Relaxed crystal structures

CuGeO3 (Pnma), relaxed in r2SCANh:
{"group": "Pnma", "cell": {"a": 5.027, "b": 8.939, "c": 4.706}, "sites": [["Cu", "4a", 0, 0, 0], ["Ge", "4c", 0.0797, 0.25, 0.5197], ["O", "4c", 0.251, 0.25, 0.8509], ["O", "8d", 0.184, 0.0882, 0.3461]]}
